Relaxed structures from a DFT study of these cases:
- tetrakis(dimethylamido)hafnium adsorbed on a full inhibitor layer of ethanol (bound by EtOH + OH* → C2H5O* + H2O; 4.7 per nm²) on amorphous Ta2O5 with 4.7 OH per nm²
- the reaction [C2H5O]* + Hf(NMe2)4 → NMe2* + [C2H5O]Hf(NMe2)3 (Hf(NMe2)4 = tetrakis(dimethylamido)hafnium) at a full inhibitor layer of ethanol (bound by EtOH + OH* → C2H5O* + H2O; 4.7 per nm²) on amorphous Ta2O5 with 4.7 OH per nm²
- tetrakis(dimethylamido)hafnium adsorbed on a full inhibitor layer of ethanol (bound by EtOH + OH* → C2H5O* + H2O; 4.7 per nm²), less one molecule per cell, on amorphous Ta2O5 with 4.7 OH per nm²
- the reaction O-H* + Hf(NMe2)4 → O-Hf(NMe2)3* + HNMe2 (Hf(NMe2)4 = tetrakis(dimethylamido)hafnium) at a full inhibitor layer of ethanol (bound by EtOH + OH* → C2H5O* + H2O; 4.7 per nm²), less one molecule per cell, on amorphous Ta2O5 with 4.7 OH per nm²
- the reaction [C2H5O]* + Hf(NMe2)4 → NMe2* + [C2H5O]Hf(NMe2)3 (Hf(NMe2)4 = tetrakis(dimethylamido)hafnium) at a full inhibitor layer of ethanol (bound by EtOH + OH* → C2H5O* + H2O; 4.7 per nm²), less one molecule per cell, on amorphous Ta2O5 with 4.7 OH per nm²

They can include metastable forms and reference structures, such as a clean host or a free molecule. Learned potentials proposed many of the starting structures, and made any amorphous part.

A slab (C20H60HfN4O66Ta24), relaxed in r2SCAN+rVV10 with the first 49 atoms held:
175
Lattice="11.1278 0 0 -0.443 11.4116 0 0 0 32.5" pbc="T T F"
H 3.724 9.519 6
H 2.882 7.387 6.176
O 2.842 9.295 6.318
O 2.924 6.495 6.567
H 0.595 9.244 6.573
H 1.854 0.684 7.546
O 0.745 9.534 7.479
H 6.773 5.905 7.679
O 9.882 7.999 7.74
O 7.698 6.181 7.752
O 4.599 10.291 7.785
O 2.536 0.328 8.125
O 4.84 5.154 8.054
Ta 2.679 9.712 8.248
Ta 3.183 6.081 8.387
O 7.596 0.341 8.471
O 9.711 10.951 8.577
H 5.228 4.593 8.747
O 1.61 5.16 8.701
O 10.525 2.332 8.774
O 10.202 5.142 8.752
Ta 9.133 6.652 8.841
O 3.209 7.957 8.753
Ta 5.841 0.005 9.033
O 1.934 2.64 8.963
Ta 10.502 9.309 9.037
O 4.866 1.625 9.154
Ta 9.224 1.087 9.33
Ta 0.371 3.85 9.551
O 7.918 2.576 9.663
O 1.227 9.525 9.707
Ta 3.028 1.444 9.814
O 8.508 8.423 9.819
O 3.427 10.754 9.916
O -0.254 7.551 10.129
O 3.652 5.793 10.381
O 8.093 5.995 10.474
O 5.946 4.169 10.618
O 5.814 10.594 10.649
Ta 7.89 4.029 10.814
O 9.86 3.814 10.904
O 9.649 0.663 11.041
O 5.704 8.032 10.97
O 10.435 9.963 11.014
O 1.763 1.004 11.234
O 3.557 2.826 11.165
O 1.224 3.877 11.188
Ta 7.494 7.897 11.373
O 2.809 8.551 11.393
Ta 4.32 4.606 11.548
Ta 0.812 8.403 11.557
Ta 4.37 9.53 11.605
Ta -0.187 11.396 12.201
O 1.229 6.745 12.407
O 7.713 9.414 12.447
O 3.798 11.248 12.489
O -0.049 2.02 12.587
O 7.989 3.477 12.571
Ta 1.934 2.749 12.715
O 10.212 8.087 12.749
O 0.991 9.971 12.727
O 2.903 4.639 12.932
O 5.381 5.505 12.879
Ta 9.999 3.567 13.012
O 9.887 5.421 13.041
O 7.686 6.843 13.03
O 4.817 9.043 13.359
O 3.591 2.364 13.683
O 9.711 11.111 13.668
O 1.687 0.887 13.764
O 0.748 3.94 13.799
Ta 3.553 0.455 14.069
Ta 1.752 5.86 14.068
Ta 9.641 7.008 14.107
Ta 8.206 10.167 14.148
Ta 6.484 5.932 14.322
O 2.958 7.292 14.307
O 6.665 11.252 14.269
O 9.348 3.229 14.781
O 0.142 6.63 14.966
O 8.657 8.515 14.975
O 2.98 10.167 14.98
O 6.341 4.233 15.178
Ta 4.048 8.588 15.159
O 8.29 5.756 15.277
O 5.517 7.144 15.268
O 4.91 0.847 15.496
H 4.099 3.859 15.606
O 2.412 4.993 15.625
H -0.218 11.402 15.819
H 1.93 2.45 16.004
Ta 8.022 3.826 16.033
Ta 6.592 0.324 16.102
O 8.174 10.919 16.101
H -0.025 4.108 16.241
O 5.579 9.649 16.248
O 7.464 2.038 16.274
C 3.284 4.116 16.287
H 10.425 1.355 16.433
C 10.807 0.364 16.686
C 2.611 2.835 16.766
H 6.797 8.099 16.81
O 3.181 8.216 16.8
H 1.144 8.252 16.871
H 3.373 2.077 16.959
H 3.71 4.649 17.145
H 9.564 9.814 17.132
C 9.223 10.854 17.067
H 5.508 5.686 17.219
C 10.865 4.139 17.305
C 6.323 8.953 17.286
H 2.051 10.556 17.386
H 0.378 0.458 17.519
O 9.425 4.229 17.461
H 0.157 6.228 17.487
C 2.002 8.408 17.539
H 5.297 3.057 17.561
H 7.125 9.607 17.609
H 2.044 2.983 17.684
H 0.032 3.189 17.748
H 7.035 6.41 17.706
H 9.047 7.181 17.773
H 1.507 5.186 17.879
O 6.432 0.239 18
N 6.964 4.316 17.964
C 0.428 5.297 17.977
C 6.315 5.63 17.953
H 8.802 11.13 18.04
C 1.95 9.792 18.157
H 1.954 7.639 18.318
H 4.817 7.738 18.285
C 5.973 3.317 18.379
C 5.494 8.561 18.488
H 9.591 1.818 18.743
H 6.475 2.408 18.686
H 10.315 7.936 18.739
H 0.994 9.933 18.671
C 9.275 7.574 18.769
H 4.9 9.407 18.821
H 5.887 5.849 18.937
H 8.634 8.454 18.938
H 2.75 9.924 18.885
H 0.178 5.354 19.039
H 5.386 3.698 19.223
H 6.172 8.27 19.296
C 6.783 0.147 19.353
Hf 8.54 4.644 19.482
H 6.83 10.595 19.544
H 7.523 0.926 19.582
H 0.026 1.773 19.575
C 10.074 1.938 19.717
N 9.084 6.584 19.804
H 5.075 1.259 20.064
H 4.411 10.92 20.1
C 5.575 0.309 20.256
N 9.793 3.239 20.27
H 9.716 1.126 20.373
H 6.645 6.573 21.022
N 7.24 4.558 21.088
C 9.428 7.132 21.099
H 10.499 7.38 21.169
H 5.889 0.291 21.301
H 5.316 5.436 21.328
H 8.87 8.062 21.297
H 7.584 2.537 21.539
H 0.403 3.334 21.469
C 6.382 5.641 21.525
C 10.437 3.417 21.552
H 5.889 3.036 21.693
C 6.932 3.36 21.84
H 9.184 6.427 21.896
H 10.208 4.4 21.97
H 10.107 2.662 22.283
H 6.472 5.807 22.611
H 7.063 3.519 22.922

A slab (C12H37NO65Ta24), relaxed in r2SCAN+rVV10 with the first 49 atoms held:
139
Lattice="11.1278 0 0 -0.443 11.4116 0 0 0 32.5" pbc="T T F"
H 3.724 9.519 6
H 2.882 7.387 6.176
O 2.842 9.295 6.318
O 2.924 6.495 6.567
H 0.595 9.244 6.573
H 1.854 0.684 7.546
O 0.745 9.534 7.479
H 6.773 5.905 7.679
O 9.882 7.999 7.74
O 7.698 6.181 7.752
O 4.599 10.291 7.785
O 2.536 0.328 8.125
O 4.84 5.154 8.054
Ta 2.679 9.712 8.248
Ta 3.183 6.081 8.387
O 7.596 0.341 8.471
O 9.711 10.951 8.577
H 5.228 4.593 8.747
O 1.61 5.16 8.701
O 10.525 2.332 8.774
O 10.202 5.142 8.752
Ta 9.133 6.652 8.841
O 3.209 7.957 8.753
Ta 5.841 0.005 9.033
O 1.934 2.64 8.963
Ta 10.502 9.309 9.037
O 4.866 1.625 9.154
Ta 9.224 1.087 9.33
Ta 0.371 3.85 9.551
O 7.918 2.576 9.663
O 1.227 9.525 9.707
Ta 3.028 1.444 9.814
O 8.508 8.423 9.819
O 3.427 10.754 9.916
O -0.254 7.551 10.129
O 3.652 5.793 10.381
O 8.093 5.995 10.474
O 5.946 4.169 10.618
O 5.814 10.594 10.649
Ta 7.89 4.029 10.814
O 9.86 3.814 10.904
O 9.649 0.663 11.041
O 5.704 8.032 10.97
O 10.435 9.963 11.014
O 1.763 1.004 11.234
O 3.557 2.826 11.165
O 1.224 3.877 11.188
Ta 7.494 7.897 11.373
O 2.809 8.551 11.393
Ta 4.323 4.613 11.55
Ta 0.816 8.405 11.558
Ta 4.372 9.517 11.62
Ta -0.208 11.396 12.213
O 1.244 6.751 12.418
O -0.042 2.022 12.55
O 7.725 9.41 12.452
O 3.773 11.223 12.496
O 8.012 3.517 12.591
Ta 1.949 2.727 12.705
O 10.231 8.105 12.749
O 0.996 9.982 12.726
O 2.92 4.62 12.935
O 5.371 5.536 12.875
Ta 10.065 3.602 12.957
O 9.941 5.453 12.968
O 7.69 6.846 13.017
O 4.787 9.016 13.376
O 3.568 2.317 13.692
O 9.676 11.125 13.676
O 1.631 0.881 13.772
O 0.774 3.935 13.788
Ta 3.483 0.398 14.066
Ta 1.774 5.847 14.07
Ta 9.658 6.999 14.082
Ta 8.185 10.148 14.168
Ta 6.461 5.963 14.327
O 2.974 7.274 14.323
O 6.572 11.119 14.27
O 9.468 3.21 14.75
O 0.142 6.603 14.961
O 8.667 8.499 14.972
O 2.933 10.131 15.013
O 8.318 5.691 15.152
Ta 4.031 8.581 15.203
O 6.248 4.32 15.267
O 5.57 7.209 15.287
O 4.82 0.805 15.48
O 2.425 5.015 15.644
Ta 8.021 3.758 15.812
H 3.866 3.604 15.923
H 0.039 0.154 15.999
H 1.605 2.496 15.999
Ta 6.507 0.31 16.081
O 7.339 2.025 16.08
O 8.075 10.906 16.133
H 0.637 8.802 16.444
O 5.488 9.627 16.374
C 3.029 4.054 16.467
H 10.253 1.43 16.806
O 3.19 8.102 16.822
H 7.105 8.398 16.761
C 10.629 0.411 16.913
C 2.026 2.992 16.876
H 10.245 5.243 17.057
H 1.762 6.71 17.226
C 9.049 10.859 17.18
C 6.341 8.929 17.33
H 9.412 9.829 17.256
H 1.198 3.431 17.438
H 3.436 4.562 17.353
H 2.511 2.239 17.502
C 0.953 8.694 17.482
C 2.088 7.693 17.583
H 0.207 0.386 17.746
N 8.55 4.133 17.653
H 5.25 7.097 17.783
H 1.259 9.674 17.854
H 6.843 9.696 17.916
O 6.277 0.405 17.969
C 9.67 5.009 17.956
H 0.101 8.344 18.071
H 8.542 11.115 18.117
H 3.606 10.346 18.193
C 5.647 7.978 18.283
H 9.32 5.956 18.389
H 7.022 2.996 18.534
H 3.667 0.621 18.557
H 2.417 7.584 18.626
H 10.345 4.528 18.674
C 7.822 3.679 18.824
H 4.837 8.459 18.832
C 3.73 11.141 18.93
H 6.403 7.654 19.006
C 5.643 0.018 19.16
H 7.386 4.524 19.37
H 8.494 3.142 19.505
H 5.707 10.548 19.571
H 5.769 0.829 19.888
H 3.251 10.835 19.864

A molecule (C8H23HfN3O), relaxed in r2SCAN+rVV10:
36
C8H23HfN3O
C 1.387 -0.424 -3.481
C -0.089 -0.621 -3.189
O -0.393 -0.322 -1.859
H 1.615 -0.675 -4.519
H 1.991 -1.06 -2.83
H 1.674 0.614 -3.306
H -0.69 0.019 -3.848
H -0.377 -1.659 -3.402
Hf -0.259 -0.005 0.046
C -2.531 1.955 -0.027
N -1.237 1.696 0.573
C -0.801 2.788 1.413
H -2.523 2.863 -0.647
H -2.836 1.122 -0.671
H -3.313 2.083 0.735
H 0.182 2.574 1.836
H -1.497 2.962 2.246
H -0.732 3.732 0.85
C -0.658 -2.885 0.656
N -1.041 -1.556 1.091
C -1.998 -1.592 2.173
H 0.057 -2.831 -0.174
H -1.522 -3.47 0.306
H -0.178 -3.455 1.464
H -2.281 -0.579 2.463
H -2.913 -2.135 1.892
H -1.584 -2.096 3.06
C 2.459 -0.568 1.6
N 1.666 0.181 0.654
C 2.44 1.199 -0.029
H 1.847 -1.326 2.091
H 3.307 -1.073 1.113
H 2.879 0.085 2.38
H 1.814 1.757 -0.735
H 2.861 1.931 0.676
H 3.277 0.771 -0.602

A slab (C18H56HfN4O66Ta24), relaxed in r2SCAN+rVV10 with the first 49 atoms held:
169
Lattice="11.1278 0 0 -0.443 11.4116 0 0 0 32.5" pbc="T T F"
H 3.724 9.519 6
H 2.882 7.387 6.176
O 2.842 9.295 6.318
O 2.924 6.495 6.567
H 0.595 9.244 6.573
H 1.854 0.684 7.546
O 0.745 9.534 7.479
H 6.773 5.905 7.679
O 9.882 7.999 7.74
O 7.698 6.181 7.752
O 4.599 10.291 7.785
O 2.536 0.328 8.125
O 4.84 5.154 8.054
Ta 2.679 9.712 8.248
Ta 3.183 6.081 8.387
O 7.596 0.341 8.471
O 9.711 10.951 8.577
H 5.228 4.593 8.747
O 1.61 5.16 8.701
O 10.525 2.332 8.774
O 10.202 5.142 8.752
Ta 9.133 6.652 8.841
O 3.209 7.957 8.753
Ta 5.841 0.005 9.033
O 1.934 2.64 8.963
Ta 10.502 9.309 9.037
O 4.866 1.625 9.154
Ta 9.224 1.087 9.33
Ta 0.371 3.85 9.551
O 7.918 2.576 9.663
O 1.227 9.525 9.707
Ta 3.028 1.444 9.814
O 8.508 8.423 9.819
O 3.427 10.754 9.916
O -0.254 7.551 10.129
O 3.652 5.793 10.381
O 8.093 5.995 10.474
O 5.946 4.169 10.618
O 5.814 10.594 10.649
Ta 7.89 4.029 10.814
O 9.86 3.814 10.904
O 9.649 0.663 11.041
O 5.704 8.032 10.97
O 10.435 9.963 11.014
O 1.763 1.004 11.234
O 3.557 2.826 11.165
O 1.224 3.877 11.188
Ta 7.494 7.897 11.373
O 2.809 8.551 11.393
Ta 4.318 4.604 11.554
Ta 0.818 8.408 11.552
Ta 4.373 9.516 11.598
Ta -0.194 11.397 12.209
O 1.254 6.759 12.422
O 7.695 9.411 12.475
O 3.776 11.209 12.5
O -0.057 2.02 12.574
O 7.997 3.517 12.581
Ta 1.935 2.729 12.716
O 10.231 8.11 12.729
O 1.016 9.986 12.71
O 5.386 5.46 12.911
Ta 10.023 3.593 12.979
O 2.908 4.62 12.955
O 9.962 5.443 12.987
O 7.708 6.819 13.001
O 4.818 9.001 13.337
O 3.571 2.303 13.665
O 9.747 11.067 13.71
O 1.641 0.88 13.776
O 0.758 3.922 13.814
Ta 3.498 0.39 14.07
Ta 1.724 5.839 14.077
Ta 9.647 7.022 14.074
O 7.283 0.079 14.214
Ta 8.201 10.187 14.156
Ta 6.514 5.9 14.332
O 2.972 7.247 14.347
O 9.361 3.247 14.751
O 8.631 8.487 14.947
O 0.137 6.639 14.97
O 2.954 10.112 15.031
Ta 4.059 8.558 15.142
O 8.388 5.712 15.183
O 6.373 4.296 15.335
O 5.641 7.181 15.262
O 4.897 0.842 15.4
H 4.016 3.826 15.372
O 2.385 5.017 15.673
O 5.616 9.747 15.92
Ta 6.605 0.438 16.027
Ta 8.15 3.876 16.056
C 3.388 4.176 16.193
O 8.051 10.774 16.196
H 2.078 2.47 16.285
H 10.686 1.853 16.386
O 7.397 2.137 16.366
H 6.202 9.175 16.428
H 0.164 4.221 16.516
H 10.368 9.348 16.556
C 2.805 2.982 16.922
H 4.025 4.762 16.869
O 3.577 8.077 16.901
H 7.603 6.878 16.99
H 3.604 2.279 17.163
H 0.956 7.52 17.174
H 8.027 9.04 17.321
C 8.48 10.041 17.347
C 10.251 1.976 17.386
C 10.726 4.321 17.447
C 9.981 9.896 17.414
H 9.482 1.219 17.514
N 9.655 3.305 17.542
H 10.322 5.337 17.491
H 10.477 10.867 17.455
H 2.303 3.271 17.848
O 7.854 4.985 17.755
H 5.387 6.149 17.834
H 3.29 10.657 17.767
O 6.257 0.146 17.88
H 3.026 6.395 17.916
C 7.519 6.369 17.951
C 2.942 7.486 17.998
C 1.49 7.901 18.046
H 11.032 1.819 18.138
H 5.744 3.597 18.085
H 1.415 8.989 18.051
H 8.099 10.562 18.229
H 0.317 4.198 18.269
H 10.243 9.341 18.317
C 6.136 6.523 18.53
H 5.43 9.652 18.539
H 8.271 6.789 18.629
H 5.93 7.582 18.704
C 5.182 10.692 18.791
C 3.678 10.874 18.764
H 3.466 7.792 18.913
H 3.847 0.483 19.034
H 5.124 2.2 18.961
H 1.014 7.516 18.951
C 5.525 3.213 19.081
H 4.728 3.839 19.514
Hf 8.61 3.757 19.485
H 6.046 5.992 19.479
H 3.205 10.193 19.476
H 8.316 0.801 19.795
H 5.585 10.896 19.791
H 10.016 0.293 19.87
N 6.705 3.204 19.92
H -0.101 5.674 19.863
H 10.167 7.161 20.287
C 9.242 0.896 20.373
N 9.623 2.285 20.501
N 9.089 5.369 20.627
C 10.328 6.11 20.58
H 0.56 1.91 20.813
H 5.99 1.636 21.153
C 6.394 2.658 21.228
C 10.83 2.421 21.284
H 9.067 0.436 21.359
H -0.035 3.474 21.409
H 7.933 6.969 21.392
C 8.195 5.925 21.625
H 10.828 6.125 21.561
H 5.634 3.266 21.743
H 7.267 5.353 21.677
H 7.285 2.621 21.859
H 10.715 1.985 22.288
H 8.655 5.921 22.624

A slab (C18H56HfN4O66Ta24), relaxed in r2SCAN+rVV10 with the first 49 atoms held:
169
Lattice="11.1278 0 0 -0.443 11.4116 0 0 0 32.5" pbc="T T F"
H 3.724 9.519 6
H 2.882 7.387 6.176
O 2.842 9.295 6.318
O 2.924 6.495 6.567
H 0.595 9.244 6.573
H 1.854 0.684 7.546
O 0.745 9.534 7.479
H 6.773 5.905 7.679
O 9.882 7.999 7.74
O 7.698 6.181 7.752
O 4.599 10.291 7.785
O 2.536 0.328 8.125
O 4.84 5.154 8.054
Ta 2.679 9.712 8.248
Ta 3.183 6.081 8.387
O 7.596 0.341 8.471
O 9.711 10.951 8.577
H 5.228 4.593 8.747
O 1.61 5.16 8.701
O 10.525 2.332 8.774
O 10.202 5.142 8.752
Ta 9.133 6.652 8.841
O 3.209 7.957 8.753
Ta 5.841 0.005 9.033
O 1.934 2.64 8.963
Ta 10.502 9.309 9.037
O 4.866 1.625 9.154
Ta 9.224 1.087 9.33
Ta 0.371 3.85 9.551
O 7.918 2.576 9.663
O 1.227 9.525 9.707
Ta 3.028 1.444 9.814
O 8.508 8.423 9.819
O 3.427 10.754 9.916
O -0.254 7.551 10.129
O 3.652 5.793 10.381
O 8.093 5.995 10.474
O 5.946 4.169 10.618
O 5.814 10.594 10.649
Ta 7.89 4.029 10.814
O 9.86 3.814 10.904
O 9.649 0.663 11.041
O 5.704 8.032 10.97
O 10.435 9.963 11.014
O 1.763 1.004 11.234
O 3.557 2.826 11.165
O 1.224 3.877 11.188
Ta 7.494 7.897 11.373
O 2.809 8.551 11.393
Ta 4.318 4.605 11.551
Ta 0.818 8.406 11.557
Ta 4.373 9.517 11.598
Ta -0.192 11.398 12.204
O 1.26 6.753 12.424
O 7.705 9.409 12.465
O 3.775 11.209 12.502
O -0.056 2.024 12.577
O 7.992 3.513 12.58
Ta 1.933 2.734 12.716
O 10.241 8.105 12.748
O 1.015 9.984 12.711
O 5.387 5.495 12.881
Ta 10.013 3.589 12.995
O 2.911 4.621 12.954
O 9.948 5.438 13.013
O 7.721 6.826 13.004
O 4.82 9.003 13.34
O 3.577 2.307 13.665
O 9.744 11.081 13.696
O 1.648 0.882 13.777
O 0.758 3.924 13.816
Ta 3.504 0.4 14.072
Ta 1.731 5.841 14.081
Ta 9.649 7.023 14.096
Ta 8.205 10.191 14.15
O 7.245 0.035 14.205
Ta 6.514 5.913 14.309
O 2.956 7.265 14.362
O 9.335 3.248 14.758
O 0.144 6.634 14.977
O 8.643 8.502 14.961
O 2.964 10.125 15.047
Ta 4.062 8.568 15.141
O 8.359 5.732 15.223
O 5.624 7.181 15.232
O 6.337 4.281 15.265
O 4.906 0.844 15.413
H 3.996 3.763 15.425
O 2.398 5.013 15.672
O 5.649 9.729 15.936
Ta 6.606 0.408 16.035
Ta 8.076 3.861 16.044
H 2.004 2.421 16.18
C 3.335 4.115 16.218
O 8.111 10.845 16.153
H 10.642 9.627 16.292
O 7.412 2.113 16.361
H 10.838 2.266 16.485
H 6.219 9.159 16.465
H 0.035 4.703 16.681
H 10.66 11.34 16.717
C 2.663 2.933 16.887
O 3.618 8.081 16.912
H 3.952 4.651 16.951
H 7.585 7.397 17.033
C 10.33 10.353 17.044
H 3.424 2.227 17.224
H 5.699 5.762 17.245
C 8.832 10.318 17.273
C 10.314 2.307 17.446
H 1.132 7.225 17.357
H 8.508 9.287 17.447
H 9.605 1.483 17.483
N 9.587 3.574 17.589
C 10.553 4.691 17.591
H 2.065 3.243 17.746
H 10.036 5.653 17.668
O 7.457 4.813 17.777
H 3.357 10.466 17.755
O 6.27 0.139 17.886
H 3.384 6.327 17.925
C 6.476 5.831 18.008
C 7.118 7.197 17.999
C 3.164 7.395 18.041
H -0.287 10.111 17.979
H 8.553 10.912 18.147
H 5.582 3.228 18.203
C 1.674 7.601 18.227
H 6.347 7.95 18.189
H 11.039 2.186 18.257
H 1.452 8.662 18.345
H 0.121 4.591 18.438
C 3.677 10.831 18.732
H 7.874 7.271 18.784
H 5.521 9.723 18.762
H 3.761 0.442 18.858
H 3.718 7.756 18.921
C 5.187 10.764 18.859
H 6.014 5.629 18.981
H 1.331 7.072 19.12
H 5.014 2.017 19.349
C 5.405 3.037 19.262
Hf 8.449 3.912 19.525
H 3.214 10.211 19.503
H 4.61 3.72 19.608
H 8.465 0.944 19.835
H 5.512 11.121 19.846
H 10.206 0.603 19.945
N 6.617 3.189 20.035
H 10.721 5.962 20.048
H 9.758 7.432 20.248
C 9.367 1.133 20.428
N 9.608 2.553 20.548
N 8.725 5.613 20.609
C 9.926 6.415 20.643
H 0.566 2.396 20.91
H 7.418 7.193 21.145
H 9.218 0.666 21.415
C 6.41 2.757 21.406
C 10.776 2.819 21.355
H 6.1 1.701 21.452
H 10.926 3.894 21.477
H 6.803 5.56 21.459
C 7.703 6.178 21.469
H 10.307 6.528 21.67
H 5.621 3.347 21.9
H 7.327 2.863 21.99
H 10.682 2.38 22.362
H 8.052 6.257 22.51

A slab (C10H32O66Ta24), relaxed in r2SCAN+rVV10 with the first 49 atoms held:
132
Lattice="11.1278 0 0 -0.443 11.4116 0 0 0 27.5" pbc="T T F"
H 3.724 9.519 6
H 2.882 7.387 6.176
O 2.842 9.295 6.318
O 2.924 6.495 6.567
H 0.595 9.244 6.573
H 1.854 0.684 7.546
O 0.745 9.534 7.479
H 6.773 5.905 7.679
O 9.882 7.999 7.74
O 7.698 6.181 7.752
O 4.599 10.291 7.785
O 2.536 0.328 8.125
O 4.84 5.154 8.054
Ta 2.679 9.712 8.248
Ta 3.183 6.081 8.387
O 7.596 0.341 8.471
O 9.711 10.951 8.577
H 5.228 4.593 8.747
O 1.61 5.16 8.701
O 10.525 2.332 8.774
O 10.202 5.142 8.752
Ta 9.133 6.652 8.841
O 3.209 7.957 8.753
Ta 5.841 0.005 9.033
O 1.934 2.64 8.963
Ta 10.502 9.309 9.037
O 4.866 1.625 9.154
Ta 9.224 1.087 9.33
Ta 0.371 3.85 9.551
O 7.918 2.576 9.663
O 1.227 9.525 9.707
Ta 3.028 1.444 9.814
O 8.508 8.423 9.819
O 3.427 10.754 9.916
O -0.254 7.551 10.129
O 3.652 5.793 10.381
O 8.093 5.995 10.474
O 5.946 4.169 10.618
O 5.814 10.594 10.649
Ta 7.89 4.029 10.814
O 9.86 3.814 10.904
O 9.649 0.663 11.041
O 5.704 8.032 10.97
O 10.435 9.963 11.014
O 1.763 1.004 11.234
O 3.557 2.826 11.165
O 1.224 3.877 11.188
Ta 7.494 7.897 11.373
O 2.809 8.551 11.393
Ta 4.319 4.612 11.555
Ta 0.813 8.396 11.561
Ta 4.374 9.514 11.605
Ta -0.191 11.393 12.205
O 1.243 6.75 12.434
O 7.705 9.415 12.455
O 3.783 11.208 12.514
O -0.047 2.021 12.563
O 8.001 3.504 12.584
Ta 1.94 2.731 12.707
O 10.217 8.099 12.738
O 1.006 9.974 12.719
O 2.909 4.622 12.943
O 5.366 5.523 12.89
Ta 10.034 3.591 12.973
O 9.922 5.438 13.01
O 7.685 6.842 13.015
O 4.819 8.991 13.348
O 3.576 2.319 13.68
O 9.735 11.092 13.69
O 1.65 0.883 13.768
O 0.759 3.931 13.794
Ta 3.507 0.414 14.077
Ta 1.738 5.832 14.095
Ta 9.638 7.024 14.097
Ta 8.198 10.194 14.143
O 7.222 0.017 14.196
Ta 6.474 5.958 14.33
O 2.946 7.261 14.371
O 9.409 3.198 14.764
O 0.13 6.627 14.967
O 8.64 8.509 14.962
Ta 4.019 8.596 15.146
O 2.921 10.134 15.057
O 8.313 5.723 15.184
O 6.297 4.281 15.254
O 5.594 7.192 15.305
O 4.882 0.835 15.435
O 2.388 4.987 15.667
H 3.774 3.503 15.825
H 1.474 2.462 15.922
Ta 8.037 3.8 15.892
O 5.632 9.719 15.921
Ta 6.593 0.381 16.038
O 8.086 10.839 16.142
H -0.379 10.224 16.187
O 7.41 2.072 16.335
C 2.97 3.95 16.417
H 6.237 9.118 16.369
H 10.889 0.425 16.849
C 1.94 2.903 16.804
O 3.621 8.102 16.931
C 10.333 10.767 17.039
H 3.418 4.382 17.32
H 10.662 6.022 17.304
C 8.875 10.42 17.259
H 2.423 2.108 17.38
H 1.148 3.344 17.414
H 8.752 9.337 17.384
O 8.58 4.359 17.591
H 4.394 6.338 17.6
H 1.902 6.275 17.786
H 8.23 6.378 17.773
O 6.302 0.092 17.889
H -0.21 10.505 17.923
C 3.827 7.197 17.98
H 3.369 10.527 18.018
H 8.479 10.923 18.145
C 8.794 5.588 18.281
C 10.266 5.919 18.316
C 2.5 6.756 18.56
H 5.611 9.583 18.558
H 10.825 5.137 18.833
H 10.426 6.862 18.844
H 4.438 7.683 18.753
C 5.353 10.611 18.848
H 1.949 7.618 18.94
C 3.85 10.755 18.97
H 4.035 0.362 19.265
H 8.386 5.465 19.288
H 2.654 6.051 19.381
H 3.463 10.066 19.724
H 5.846 10.82 19.804
